Relaxed structures from a DFT study of P on C's site at the coherent twin boundary on (111) in SiC (F-43m)

They can include metastable forms and reference structures, such as a clean host or a free molecule. Learned potentials proposed many of the starting structures, and made any amorphous part.

A guest at one site (C167PSi168, charge +1), relaxed in r2SCAN:
336
Lattice="9.2414 -5.3355 0 0 10.671 0 0 0 35.2273" pbc="T T T"
C 4.626 -2.672 1.879
C 7.677 -2.625 1.879
P 0 -0.001 1.873
C 3.129 -0.002 1.879
C 6.161 -0.001 1.874
C 7.675 2.625 1.878
C 1.563 2.711 1.879
C 4.614 2.664 1.879
C 0 5.342 1.879
C 3.08 5.335 1.874
C 6.111 5.334 1.879
C 1.566 7.961 1.879
Si 6.157 -3.555 2.521
Si 4.655 -0.898 2.515
Si 7.691 -0.855 2.515
Si 3.084 1.78 2.521
Si 6.136 1.752 2.515
Si 4.585 4.437 2.515
Si 1.55 4.48 2.515
Si 0 7.109 2.521
Si 3.105 7.088 2.515
Si 1.747 -1.009 2.599
Si 0 2.017 2.599
Si 7.494 4.326 2.599
C 6.161 -3.558 4.402
C 1.566 -0.905 4.444
C 4.627 -0.894 4.404
C 7.701 -0.882 4.404
C -0.001 1.809 4.444
C 3.079 1.778 4.402
C 6.153 1.775 4.404
C 4.614 4.441 4.404
C 7.674 4.431 4.444
C 1.539 4.454 4.404
C 0 7.115 4.402
C 3.087 7.111 4.404
Si 7.692 -4.441 5.047
Si 6.166 -1.778 5.041
Si 1.549 0.894 5.047
Si 4.618 0.884 5.041
Si 7.697 0.893 5.041
Si 3.075 3.558 5.041
Si 1.543 6.229 5.041
Si 4.622 6.22 5.041
Si 0 8.882 5.047
Si 3.105 -1.793 5.07
Si 6.135 3.542 5.07
Si 0 3.586 5.07
C 7.701 -4.446 6.922
C 3.089 -1.784 6.936
C 6.163 -1.779 6.92
C 1.54 0.89 6.922
C 4.618 0.888 6.92
C 7.7 0.892 6.92
C 0 3.568 6.936
C 3.077 3.556 6.92
C 6.151 3.552 6.936
C 1.54 6.228 6.92
C 4.622 6.223 6.92
C 0 8.893 6.922
Si 4.627 -2.672 7.567
Si 7.701 -2.665 7.564
Si 0 0 7.56
Si 3.082 -0.001 7.564
Si 6.16 0 7.56
Si 1.539 2.67 7.564
Si 4.613 2.664 7.567
Si 7.699 2.667 7.564
Si 0 5.344 7.567
Si 3.08 5.336 7.56
Si 6.159 5.335 7.564
Si 1.542 8.003 7.564
C 4.623 -2.669 9.449
C 7.701 -2.667 9.447
C 0 0.001 9.445
C 3.08 0.001 9.447
C 6.161 0.001 9.445
C 1.54 2.669 9.447
C 4.617 2.667 9.449
C 7.701 2.669 9.447
C 0 5.34 9.449
C 3.08 5.336 9.445
C 6.161 5.336 9.447
C 1.54 8.004 9.447
Si 7.701 -4.445 10.077
Si 3.081 -1.778 10.077
Si 6.162 -1.777 10.079
Si 1.54 0.89 10.077
Si 4.62 0.889 10.079
Si 7.7 0.891 10.079
Si 0 3.559 10.077
Si 3.079 3.558 10.079
Si 6.159 3.557 10.077
Si 1.541 6.227 10.079
Si 4.621 6.225 10.079
Si 0 8.894 10.077
C 7.701 -4.445 11.956
C 3.081 -1.777 11.956
C 6.161 -1.777 11.957
C 1.54 0.89 11.956
C 4.62 0.89 11.957
C 7.7 0.891 11.957
C 0 3.559 11.956
C 3.08 3.559 11.957
C 6.16 3.558 11.956
C 1.54 6.226 11.957
C 4.62 6.225 11.957
C 0 8.894 11.956
Si 6.161 -3.556 12.588
Si 1.54 -0.888 12.587
Si 4.621 -0.888 12.588
Si 7.701 -0.888 12.588
Si 0 1.78 12.587
Si 3.08 1.78 12.588
Si 6.16 1.78 12.588
Si 1.54 4.448 12.588
Si 4.62 4.447 12.588
Si 7.701 4.447 12.587
Si 0 7.116 12.588
Si 3.08 7.115 12.588
C 6.161 -3.556 14.469
C 1.54 -0.888 14.468
C 4.621 -0.888 14.469
C 7.701 -0.888 14.469
C 0 1.78 14.468
C 3.08 1.78 14.469
C 6.161 1.78 14.469
C 1.54 4.448 14.469
C 4.62 4.448 14.469
C 7.701 4.448 14.468
C 0 7.116 14.469
C 3.08 7.116 14.469
Si 4.621 -2.666 15.098
Si 7.701 -2.666 15.098
Si 0 0.002 15.097
Si 3.08 0.001 15.098
Si 6.161 0.002 15.098
Si 1.54 2.669 15.098
Si 4.62 2.669 15.098
Si 7.701 2.669 15.098
Si 0 5.337 15.098
Si 3.08 5.337 15.098
Si 6.161 5.337 15.098
Si 1.54 8.005 15.098
C 4.621 -2.666 16.981
C 7.701 -2.666 16.981
C 0 0.002 16.98
C 3.08 0.002 16.981
C 6.161 0.002 16.981
C 1.54 2.669 16.981
C 4.621 2.669 16.981
C 7.701 2.669 16.981
C 0 5.337 16.981
C 3.08 5.337 16.981
C 6.161 5.337 16.981
C 1.54 8.005 16.981
Si 7.701 -4.445 17.608
Si 3.08 -1.777 17.608
Si 6.161 -1.777 17.608
Si 1.54 0.891 17.608
Si 4.621 0.891 17.608
Si 7.701 0.891 17.608
Si 0 3.559 17.608
Si 3.08 3.559 17.608
Si 6.161 3.559 17.608
Si 1.54 6.226 17.608
Si 4.621 6.226 17.608
Si 0 8.894 17.608
C 7.701 -4.445 19.492
C 3.08 -1.777 19.493
C 6.161 -1.777 19.493
C 1.54 0.891 19.492
C 4.621 0.891 19.493
C 7.701 0.891 19.492
C 0 3.558 19.492
C 3.08 3.558 19.493
C 6.161 3.558 19.492
C 1.54 6.226 19.492
C 4.621 6.226 19.493
C 0 8.894 19.492
Si 6.161 -3.556 20.118
Si 1.54 -0.888 20.118
Si 4.621 -0.888 20.118
Si 7.701 -0.888 20.118
Si 0 1.78 20.118
Si 3.08 1.78 20.118
Si 6.161 1.78 20.118
Si 1.54 4.448 20.118
Si 4.621 4.448 20.118
Si 7.701 4.448 20.118
Si 0 7.115 20.118
Si 3.08 7.115 20.118
C 6.161 -3.556 22.004
C 1.54 -0.888 22.005
C 4.621 -0.888 22.005
C 7.701 -0.888 22.005
C 0 1.78 22.005
C 3.081 1.78 22.004
C 6.161 1.78 22.005
C 1.54 4.447 22.005
C 4.621 4.447 22.005
C 7.701 4.447 22.005
C 0 7.115 22.004
C 3.081 7.115 22.005
Si 4.621 -2.667 22.628
Si 7.701 -2.667 22.628
Si 0 0.001 22.628
Si 3.081 0.001 22.628
Si 6.161 0.001 22.628
Si 1.54 2.669 22.628
Si 4.621 2.669 22.628
Si 7.701 2.669 22.628
Si 0 5.337 22.628
Si 3.081 5.337 22.628
Si 6.161 5.337 22.628
Si 1.54 8.004 22.628
C 4.621 -2.667 24.516
C 7.701 -2.667 24.515
C 0 0.001 24.516
C 3.081 0.001 24.515
C 6.161 0.001 24.515
C 1.541 2.669 24.515
C 4.621 2.669 24.516
C 7.701 2.668 24.515
C 0 5.336 24.516
C 3.081 5.336 24.515
C 6.161 5.337 24.515
C 1.54 8.004 24.515
Si 7.701 -4.445 25.142
Si 3.08 -1.778 25.141
Si 6.161 -1.778 25.142
Si 1.54 0.89 25.142
Si 4.621 0.89 25.142
Si 7.701 0.89 25.142
Si 0 3.557 25.141
Si 3.081 3.558 25.142
Si 6.161 3.558 25.141
Si 1.54 6.225 25.142
Si 4.62 6.226 25.142
Si 0 8.893 25.142
C 7.701 -4.446 27.037
C 3.08 -1.778 27.036
C 6.16 -1.778 27.037
C 1.541 0.89 27.037
C 4.621 0.89 27.037
C 7.701 0.889 27.037
C 0 3.556 27.036
C 3.081 3.558 27.037
C 6.162 3.558 27.036
C 1.54 6.224 27.037
C 4.62 6.225 27.037
C 0 8.892 27.037
Si 4.619 -2.667 27.654
Si 7.701 -2.667 27.654
Si 0 0 27.654
Si 3.081 0 27.654
Si 6.161 0 27.657
Si 1.541 2.668 27.654
Si 4.623 2.669 27.654
Si 7.701 2.667 27.654
Si 0 5.333 27.654
Si 3.081 5.336 27.657
Si 6.16 5.336 27.654
Si 1.54 8.003 27.654
C 4.616 -2.666 29.545
C 7.7 -2.668 29.546
C 0 0 29.546
C 3.082 0.001 29.546
C 6.161 0 29.55
C 1.542 2.668 29.546
C 4.625 2.67 29.545
C 7.702 2.666 29.546
C 0 5.33 29.545
C 3.08 5.335 29.55
C 6.16 5.336 29.546
C 1.54 8.001 29.546
Si 6.155 -3.554 30.16
Si 1.542 -0.89 30.162
Si 4.62 -0.889 30.169
Si 7.701 -0.891 30.169
Si 0 1.78 30.162
Si 3.086 1.782 30.16
Si 6.162 1.778 30.169
Si 1.541 4.445 30.169
Si 4.621 4.447 30.169
Si 7.7 4.445 30.162
Si 0 7.107 30.16
Si 3.079 7.114 30.169
C 6.148 -3.55 32.049
C 3.093 1.785 32.049
C 0 7.099 32.049
C 1.542 -0.891 32.057
C 4.619 -0.888 32.065
C 7.7 -0.892 32.065
C 0 1.78 32.057
C 6.163 1.778 32.065
C 1.541 4.443 32.065
C 4.622 4.448 32.065
C 7.7 4.445 32.057
C 3.078 7.114 32.065
Si 7.682 -4.436 32.649
Si 1.559 0.9 32.649
Si 0 8.87 32.649
Si 3.081 -1.78 32.685
Si 6.158 -1.777 32.685
Si 4.624 0.89 32.685
Si 7.701 0.885 32.685
Si 0 3.557 32.685
Si 3.083 3.558 32.685
Si 6.16 3.556 32.685
Si 1.54 6.221 32.685
Si 4.617 6.226 32.685
C 7.674 -4.431 34.54
C 1.567 0.904 34.54
C 0 8.86 34.54
C 3.082 -1.78 34.583
C 6.159 -1.778 34.582
C 4.622 0.89 34.582
C 7.701 0.887 34.582
C 0 3.559 34.583
C 3.082 3.557 34.582
C 6.159 3.555 34.583
C 1.54 6.222 34.582
C 4.619 6.225 34.582
Si 0 -0.001 34.951
Si 4.623 -2.67 35.212
Si 7.701 -2.656 35.203
Si 3.091 -0.007 35.203
Si 6.161 -0.001 35.207
Si 1.54 2.679 35.203
Si 4.617 2.665 35.212
Si 7.69 2.661 35.203
Si 0 5.338 35.212
Si 3.08 5.335 35.207
Si 6.15 5.329 35.203
Si 1.55 7.996 35.203

A guest at one site (C167PSi168, charge +1), relaxed in r2SCAN:
336
Lattice="9.2414 -5.3355 0 0 10.671 0 0 0 35.2273" pbc="T T T"
C 4.622 -2.668 1.875
C 7.702 -2.668 1.876
C 0.001 0 1.876
C 3.081 0 1.876
C 6.162 0 1.876
C 1.541 2.667 1.876
C 4.622 2.667 1.875
C 7.702 2.667 1.876
C 0.001 5.335 1.875
C 3.081 5.335 1.876
C 6.162 5.335 1.876
C 1.541 8.003 1.876
Si 6.162 -3.557 2.499
Si 1.541 -0.89 2.499
Si 4.622 -0.89 2.499
Si 7.702 -0.89 2.499
Si 0.001 1.778 2.499
Si 3.082 1.778 2.499
Si 6.162 1.778 2.499
Si 1.541 4.446 2.499
Si 4.622 4.446 2.499
Si 7.702 4.446 2.499
Si 0.001 7.114 2.499
Si 3.082 7.114 2.499
C 6.162 -3.557 4.388
C 1.541 -0.89 4.388
C 4.622 -0.89 4.387
C 7.702 -0.889 4.387
C 0.001 1.778 4.388
C 3.082 1.778 4.388
C 6.162 1.778 4.387
C 1.541 4.446 4.387
C 4.622 4.446 4.387
C 7.702 4.446 4.388
C 0.001 7.114 4.388
C 3.082 7.114 4.387
Si 7.702 -4.446 5.009
Si 3.082 -1.779 5.009
Si 6.162 -1.778 5.009
Si 1.542 0.889 5.009
Si 4.622 0.889 5.009
Si 7.702 0.889 5.009
Si 0.001 3.557 5.009
Si 3.082 3.557 5.009
Si 6.162 3.557 5.009
Si 1.542 6.225 5.009
Si 4.622 6.224 5.009
Si 0.001 8.892 5.009
C 7.702 -4.446 6.899
C 3.083 -1.779 6.899
C 6.163 -1.778 6.899
C 1.542 0.89 6.899
C 4.622 0.889 6.899
C 7.702 0.889 6.899
C 0.001 3.558 6.899
C 3.081 3.558 6.899
C 6.161 3.557 6.899
C 1.542 6.225 6.899
C 4.622 6.224 6.899
C 0.001 8.892 6.899
Si 4.624 -2.669 7.523
Si 7.702 -2.667 7.523
Si 0.001 0 7.523
Si 3.083 0 7.523
Si 6.162 0 7.525
Si 1.542 2.669 7.523
Si 4.62 2.667 7.523
Si 7.702 2.667 7.523
Si 0.001 5.338 7.523
Si 3.082 5.336 7.525
Si 6.161 5.335 7.523
Si 1.542 8.003 7.523
C 4.626 -2.67 9.419
C 7.703 -2.666 9.42
C 0.001 0.001 9.42
C 3.083 -0.001 9.42
C 6.162 0.001 9.424
C 1.541 2.67 9.42
C 4.618 2.666 9.419
C 7.701 2.668 9.42
C 0.001 5.341 9.419
C 3.082 5.336 9.424
C 6.161 5.335 9.42
C 1.543 8.003 9.42
Si 7.701 -4.445 10.033
Si 3.088 -1.781 10.031
Si 6.163 -1.778 10.04
Si 1.543 0.891 10.033
Si 4.621 0.889 10.04
Si 7.702 0.891 10.04
Si 0.001 3.564 10.031
Si 3.081 3.558 10.04
Si 6.156 3.554 10.031
Si 1.542 6.226 10.04
Si 4.623 6.224 10.04
Si 0.001 8.891 10.033
C 7.701 -4.445 11.927
C 3.094 -1.785 11.92
C 6.165 -1.778 11.936
C 1.543 0.891 11.927
C 4.621 0.888 11.936
C 7.701 0.892 11.936
C 0.001 3.572 11.92
C 3.079 3.558 11.936
C 6.15 3.551 11.92
C 1.542 6.228 11.936
C 4.623 6.224 11.936
C 0.001 8.892 11.927
Si 1.561 -0.899 12.52
Si 0.001 1.801 12.52
Si 7.683 4.436 12.52
Si 6.161 -3.556 12.556
Si 4.625 -0.89 12.556
Si 7.702 -0.885 12.556
Si 3.083 1.78 12.556
Si 6.159 1.777 12.556
Si 4.619 4.446 12.556
Si 1.542 4.451 12.556
Si 0.001 7.114 12.556
Si 3.085 7.113 12.556
C 1.568 -0.904 14.411
C 0.001 1.811 14.411
C 7.675 4.431 14.411
C 6.16 -3.555 14.454
C 4.623 -0.89 14.453
C 7.702 -0.886 14.453
C 3.084 1.781 14.454
C 6.16 1.779 14.453
C 1.541 4.449 14.453
C 4.62 4.446 14.453
C 0.001 7.112 14.454
C 3.083 7.114 14.453
Si 0.001 0.001 14.822
Si 4.619 -2.665 15.083
Si 7.692 -2.661 15.074
Si 3.092 0.007 15.074
Si 6.162 0.001 15.079
Si 1.552 2.675 15.074
Si 4.625 2.67 15.083
Si 7.702 2.657 15.074
Si 0.001 5.333 15.083
Si 3.081 5.336 15.079
Si 6.151 5.342 15.074
Si 1.541 7.992 15.074
C 4.615 -2.663 16.977
C 7.676 -2.625 16.977
P 0.001 0.001 16.972
C 3.131 0.002 16.977
C 6.162 0.001 16.973
C 7.678 2.625 16.977
C 1.567 2.711 16.977
C 4.628 2.672 16.977
C 0.001 5.329 16.977
C 3.081 5.336 16.973
C 6.112 5.338 16.977
C 1.564 7.961 16.977
Si 3.085 -1.78 17.619
Si 6.137 -1.752 17.613
Si 4.656 0.899 17.613
Si 7.692 0.855 17.614
Si 0.001 3.562 17.619
Si 3.106 3.584 17.614
Si 6.158 3.556 17.619
Si 1.551 6.191 17.613
Si 4.586 6.234 17.614
Si 7.495 -4.326 17.697
Si 1.748 1.01 17.697
Si 0 8.655 17.697
C 7.675 -4.431 19.543
C 3.08 -1.777 19.5
C 6.154 -1.775 19.502
C 1.567 0.905 19.543
C 4.627 0.894 19.502
C 7.702 0.882 19.502
C 0 3.556 19.5
C 3.088 3.561 19.502
C 6.162 3.558 19.5
C 1.54 6.218 19.502
C 4.615 6.23 19.502
C 0 8.863 19.543
Si 1.55 -0.894 20.145
Si 4.619 -0.884 20.14
Si 7.698 -0.893 20.14
Si 0 1.789 20.145
Si 6.167 1.778 20.14
Si 1.544 4.442 20.14
Si 7.692 4.441 20.145
Si 4.623 4.452 20.14
Si 3.075 7.114 20.14
Si 6.136 -3.542 20.168
Si 3.106 1.794 20.168
Si 0 7.085 20.168
C 6.152 -3.551 22.036
C 1.54 -0.889 22.022
C 4.619 -0.887 22.02
C 7.701 -0.892 22.02
C 0 1.779 22.022
C 3.09 1.784 22.036
C 6.164 1.779 22.02
C 1.541 4.444 22.02
C 4.623 4.448 22.02
C 7.701 4.446 22.022
C 0 7.103 22.036
C 3.078 7.115 22.02
Si 4.613 -2.664 22.661
Si 7.699 -2.667 22.658
Si 0 0 22.655
Si 3.082 0.001 22.658
Si 6.161 0 22.653
Si 1.542 2.668 22.658
Si 4.628 2.672 22.662
Si 7.701 2.666 22.658
Si 0 5.327 22.661
Si 3.08 5.336 22.653
Si 6.159 5.337 22.658
Si 1.54 8.002 22.658
C 4.617 -2.666 24.537
C 7.701 -2.668 24.535
C 0 0 24.533
C 3.08 0 24.535
C 6.161 0 24.532
C 1.54 2.667 24.535
C 4.624 2.669 24.537
C 7.701 2.668 24.535
C 0 5.332 24.537
C 3.08 5.335 24.532
C 6.161 5.335 24.535
C 1.54 8.003 24.535
Si 7.701 -4.447 25.172
Si 3.079 -1.778 25.174
Si 6.16 -1.778 25.171
Si 1.54 0.889 25.172
Si 4.621 0.889 25.171
Si 7.701 0.888 25.171
Si 0 3.555 25.174
Si 3.081 3.557 25.171
Si 6.162 3.557 25.174
Si 1.54 6.224 25.171
Si 4.62 6.225 25.171
Si 0 8.892 25.172
C 7.701 -4.447 27.057
C 3.08 -1.779 27.058
C 6.161 -1.779 27.056
C 1.54 0.889 27.057
C 4.621 0.889 27.056
C 7.701 0.888 27.056
C 0 3.556 27.058
C 3.081 3.556 27.056
C 6.162 3.557 27.058
C 1.54 6.224 27.056
C 4.621 6.224 27.056
C 0 8.892 27.057
Si 4.621 -2.668 27.686
Si 7.701 -2.669 27.686
Si 0 -0.001 27.686
Si 3.08 0 27.686
Si 6.161 -0.001 27.686
Si 1.541 2.667 27.686
Si 4.621 2.667 27.686
Si 7.702 2.667 27.686
Si 0 5.335 27.686
Si 3.081 5.335 27.686
Si 6.161 5.335 27.686
Si 1.54 8.003 27.686
C 4.621 -2.669 29.567
C 7.701 -2.669 29.567
C 0 -0.001 29.567
C 3.081 -0.001 29.567
C 6.161 -0.001 29.567
C 1.541 2.667 29.567
C 4.621 2.667 29.567
C 7.702 2.667 29.567
C 0 5.335 29.567
C 3.081 5.335 29.567
C 6.161 5.335 29.567
C 1.54 8.002 29.567
Si 6.161 -3.558 30.196
Si 1.54 -0.89 30.196
Si 4.621 -0.89 30.196
Si 7.701 -0.89 30.196
Si 0 1.778 30.196
Si 3.081 1.778 30.196
Si 6.161 1.778 30.196
Si 1.541 4.445 30.196
Si 4.621 4.445 30.196
Si 7.701 4.445 30.196
Si 0 7.113 30.196
Si 3.081 7.113 30.196
C 6.161 -3.558 32.079
C 1.541 -0.89 32.079
C 4.621 -0.89 32.079
C 7.702 -0.89 32.079
C 0 1.778 32.079
C 3.081 1.778 32.079
C 6.161 1.778 32.079
C 1.541 4.445 32.079
C 4.621 4.445 32.079
C 7.702 4.445 32.079
C 0 7.113 32.079
C 3.081 7.113 32.079
Si 7.702 -4.447 32.706
Si 3.081 -1.779 32.706
Si 6.161 -1.779 32.706
Si 1.541 0.888 32.706
Si 4.621 0.888 32.706
Si 7.702 0.888 32.706
Si 0.001 3.556 32.706
Si 3.081 3.556 32.706
Si 6.161 3.556 32.706
Si 1.541 6.224 32.706
Si 4.621 6.224 32.706
Si 0.001 8.892 32.706
C 7.702 -4.447 34.591
C 3.081 -1.779 34.591
C 6.162 -1.779 34.591
C 1.541 0.889 34.591
C 4.621 0.889 34.591
C 7.702 0.889 34.591
C 0.001 3.556 34.591
C 3.081 3.556 34.591
C 6.162 3.556 34.591
C 1.541 6.224 34.591
C 4.621 6.224 34.591
C 0.001 8.892 34.591
Si 4.622 -2.668 35.216
Si 7.702 -2.668 35.216
Si 0.001 -0.001 35.216
Si 3.081 -0.001 35.216
Si 6.162 -0.001 35.216
Si 1.541 2.667 35.216
Si 4.621 2.667 35.216
Si 7.702 2.667 35.216
Si 0.001 5.335 35.216
Si 3.081 5.335 35.216
Si 6.162 5.335 35.216
Si 1.541 8.003 35.216
